Relaxed structures from a DFT study of the reaction SiH3* → SiH2* + H* (decomposition of an adsorbed fragment; the group's H moves to a surface Si atom that is three or more bonds from its site, and its Si atom bonds to a surface Si atom that is two bonds from its site) at the two atoms of one dimer (Si-SiH3 and Si-H) on otherwise clean Si(001)-2×1, strained by −3.0% in its plane

They can include metastable forms and reference structures, such as a clean host or a free molecule. Learned potentials proposed many of the starting structures, and made any amorphous part.

A slab (H36Si113), relaxed in r2SCAN+rVV10 with the first 64 atoms held:
149
Lattice="14.9135 0 0 0 14.9135 0 0 0 25" pbc="T T F"
H 1.864 0.753 6
H 5.593 0.753 6
H 9.321 0.753 6
H 13.049 0.753 6
H 1.864 2.975 6
H 5.593 2.975 6
H 9.321 2.975 6
H 13.049 2.975 6
H 1.864 4.482 6
H 5.593 4.482 6
H 9.321 4.482 6
H 13.049 4.482 6
H 1.864 6.704 6
H 5.593 6.704 6
H 9.321 6.704 6
H 13.049 6.704 6
H 1.864 8.21 6
H 5.593 8.21 6
H 9.321 8.21 6
H 13.049 8.21 6
H 1.864 10.432 6
H 5.593 10.432 6
H 9.321 10.432 6
H 13.049 10.432 6
H 1.864 11.938 6
H 5.593 11.938 6
H 9.321 11.938 6
H 13.049 11.938 6
H 1.864 14.16 6
H 5.593 14.16 6
H 9.321 14.16 6
H 13.049 14.16 6
Si 1.864 1.864 6.993
Si 5.593 1.864 6.993
Si 9.321 1.864 6.993
Si 13.049 1.864 6.993
Si 1.864 5.593 6.993
Si 5.593 5.593 6.993
Si 9.321 5.593 6.993
Si 13.049 5.593 6.993
Si 1.864 9.321 6.993
Si 5.593 9.321 6.993
Si 9.321 9.321 6.993
Si 13.049 9.321 6.993
Si 1.864 13.049 6.993
Si 5.593 13.049 6.993
Si 9.321 13.049 6.993
Si 13.049 13.049 6.993
Si 0 1.864 8.38
Si 3.728 1.864 8.38
Si 7.457 1.864 8.38
Si 11.185 1.864 8.38
Si 0 5.593 8.38
Si 3.728 5.593 8.38
Si 7.457 5.593 8.38
Si 11.185 5.593 8.38
Si 0 9.321 8.38
Si 3.728 9.321 8.38
Si 7.457 9.321 8.38
Si 11.185 9.321 8.38
Si 0 13.049 8.38
Si 3.728 13.049 8.38
Si 7.457 13.049 8.38
Si 11.185 13.049 8.38
Si 11.265 3.715 9.748
Si 3.758 0.001 9.765
Si 7.406 0.007 9.784
Si 11.194 0.008 9.783
Si 0.001 3.725 9.76
Si 3.769 3.721 9.76
Si 7.417 3.726 9.758
Si 3.736 7.463 9.761
Si 7.389 7.457 9.763
Si 11.236 7.469 9.751
Si 14.872 7.461 9.761
Si 3.775 11.182 9.778
Si 7.428 11.184 9.782
Si 11.223 11.178 9.793
Si 14.884 11.185 9.774
Si 14.863 14.91 9.762
Si 9.353 3.702 11.009
Si 9.321 7.519 11.014
Si 9.296 0.031 11.121
Si 1.885 3.744 11.085
Si 1.843 7.459 11.076
Si 1.872 11.17 11.08
Si 9.318 11.174 11.119
Si 1.851 14.908 11.055
Si 5.591 3.714 11.229
Si 13.091 3.722 11.221
Si 5.553 7.474 11.231
Si 13.049 7.48 11.233
Si 13.031 14.89 11.236
Si 5.572 -0.001 11.257
Si 5.609 11.171 11.262
Si 13.063 11.171 11.263
Si 9.41 5.604 12.261
Si 1.854 1.856 12.413
Si 1.902 5.602 12.447
Si 1.858 9.315 12.447
Si 1.859 13.051 12.42
Si 9.225 1.937 12.498
Si 9.293 9.295 12.498
Si 9.31 13.062 12.472
Si 13.109 1.852 12.638
Si 5.515 5.593 12.614
Si 13.164 5.592 12.618
Si 5.565 1.864 12.69
Si 5.535 9.309 12.708
Si 13.053 9.315 12.712
Si 5.57 13.044 12.682
Si 13.058 13.042 12.692
Si 7.593 5.592 13.636
Si 11.181 5.657 13.824
Si 11.152 1.812 13.932
Si 0.109 1.735 13.991
Si 3.612 1.975 13.974
Si 3.623 5.559 14.008
Si 0.135 5.743 13.998
Si 0.094 9.165 14.008
Si 7.473 9.209 14.046
Si 3.579 9.357 13.999
Si 11.07 9.358 13.998
Si 3.623 12.923 13.985
Si 11.109 12.916 14.019
Si 7.515 13.143 14.001
Si 0.102 13.151 13.984
Si 7.472 1.824 14.078
Si 1.003 3.738 14.708
Si 10.253 3.761 14.693
Si 1.002 11.155 14.718
Si 10.087 14.843 14.746
Si 2.723 14.905 14.725
Si 8.448 11.176 14.785
Si 7.961 3.873 15.187
Si 8.141 7.243 15.191
Si 10.521 7.419 15.186
Si 2.999 7.456 15.224
Si 7.906 0.002 15.53
Si 3.204 3.742 15.474
Si 10.657 11.143 15.501
Si 3.201 11.16 15.491
Si 0.521 14.897 15.53
Si 0.576 7.452 15.561
H 11.101 7.312 16.555
H 3.692 7.466 16.551
H 5.834 5.599 16.677
Si 7.323 5.606 16.72
H 7.776 5.567 18.138

A slab (H36Si113), relaxed in r2SCAN+rVV10 with the first 64 atoms held:
149
Lattice="14.9135 0 0 0 14.9135 0 0 0 25" pbc="T T F"
H 1.864 0.753 6
H 5.593 0.753 6
H 9.321 0.753 6
H 13.049 0.753 6
H 1.864 2.975 6
H 5.593 2.975 6
H 9.321 2.975 6
H 13.049 2.975 6
H 1.864 4.482 6
H 5.593 4.482 6
H 9.321 4.482 6
H 13.049 4.482 6
H 1.864 6.704 6
H 5.593 6.704 6
H 9.321 6.704 6
H 13.049 6.704 6
H 1.864 8.21 6
H 5.593 8.21 6
H 9.321 8.21 6
H 13.049 8.21 6
H 1.864 10.432 6
H 5.593 10.432 6
H 9.321 10.432 6
H 13.049 10.432 6
H 1.864 11.938 6
H 5.593 11.938 6
H 9.321 11.938 6
H 13.049 11.938 6
H 1.864 14.16 6
H 5.593 14.16 6
H 9.321 14.16 6
H 13.049 14.16 6
Si 1.864 1.864 6.993
Si 5.593 1.864 6.993
Si 9.321 1.864 6.993
Si 13.049 1.864 6.993
Si 1.864 5.593 6.993
Si 5.593 5.593 6.993
Si 9.321 5.593 6.993
Si 13.049 5.593 6.993
Si 1.864 9.321 6.993
Si 5.593 9.321 6.993
Si 9.321 9.321 6.993
Si 13.049 9.321 6.993
Si 1.864 13.049 6.993
Si 5.593 13.049 6.993
Si 9.321 13.049 6.993
Si 13.049 13.049 6.993
Si 0 1.864 8.381
Si 3.728 1.864 8.381
Si 7.457 1.864 8.381
Si 11.185 1.864 8.381
Si 0 5.593 8.381
Si 3.728 5.593 8.381
Si 7.457 5.593 8.381
Si 11.185 5.593 8.381
Si 0 9.321 8.381
Si 3.728 9.321 8.381
Si 7.457 9.321 8.381
Si 11.185 9.321 8.381
Si 0 13.049 8.381
Si 3.728 13.049 8.381
Si 7.457 13.049 8.381
Si 11.185 13.049 8.381
Si 11.232 7.443 9.749
Si 14.847 0.001 9.769
Si 3.786 3.73 9.775
Si 7.437 3.729 9.775
Si 11.218 3.735 9.79
Si 14.877 3.729 9.771
Si 3.746 7.451 9.759
Si 7.404 7.455 9.762
Si 14.864 7.454 9.766
Si 3.785 11.193 9.759
Si 7.435 11.188 9.758
Si 11.265 11.197 9.751
Si 14.903 11.187 9.764
Si 3.754 14.911 9.776
Si 7.399 14.911 9.782
Si 11.18 14.907 9.783
Si 9.326 7.416 11.023
Si 9.36 11.22 11.02
Si 1.838 0.004 11.062
Si 1.875 3.73 11.061
Si 9.317 3.75 11.118
Si 1.85 7.46 11.067
Si 1.892 11.189 11.066
Si 9.281 14.884 11.119
Si 13.011 0.006 11.244
Si 5.564 7.442 11.225
Si 13.039 7.442 11.24
Si 5.609 11.208 11.227
Si 13.086 11.191 11.236
Si 5.621 3.729 11.256
Si 13.058 3.735 11.261
Si 5.572 14.904 11.269
Si 9.446 9.319 12.27
Si 1.854 1.868 12.426
Si 1.849 5.593 12.426
Si 1.898 9.325 12.431
Si 1.853 13.055 12.427
Si 9.305 1.86 12.456
Si 9.297 5.629 12.49
Si 9.244 13.002 12.487
Si 5.579 9.323 12.603
Si 13.102 9.319 12.644
Si 5.588 1.865 12.691
Si 13.032 1.864 12.689
Si 5.584 5.599 12.688
Si 13.02 5.595 12.702
Si 5.602 13.039 12.714
Si 13.048 13.052 12.668
Si 7.645 9.327 13.649
Si 11.128 9.318 13.876
Si 0.078 1.749 13.979
Si 7.532 1.752 14.011
Si 3.628 1.985 13.979
Si 11.084 1.982 14.009
Si 3.626 5.47 13.971
Si 11.055 5.543 14.01
Si 0.076 5.715 13.98
Si 0.116 9.202 13.969
Si 3.678 9.443 13.985
Si 3.629 12.934 13.976
Si 11.082 13.002 13.952
Si 0.079 13.172 13.981
Si 7.498 5.699 14.059
Si 7.522 13.049 14.096
Si 2.728 0.001 14.725
Si 0.98 3.733 14.724
Si 2.754 7.464 14.717
Si 0.994 11.19 14.717
Si 10.133 0.025 14.759
Si 8.462 3.72 14.787
Si 10.533 7.492 15.179
Si 8.148 7.667 15.208
Si 8.082 11.012 15.196
Si 10.471 11.122 15.19
Si 0.525 0.005 15.517
Si 3.184 3.73 15.518
Si 10.669 3.752 15.511
Si 0.552 7.461 15.512
Si 3.196 11.19 15.513
Si 7.941 14.894 15.529
H 11.102 7.564 16.557
H 5.801 9.296 16.611
H 11.073 11.1 16.554
Si 7.289 9.325 16.704
H 7.671 9.324 18.145
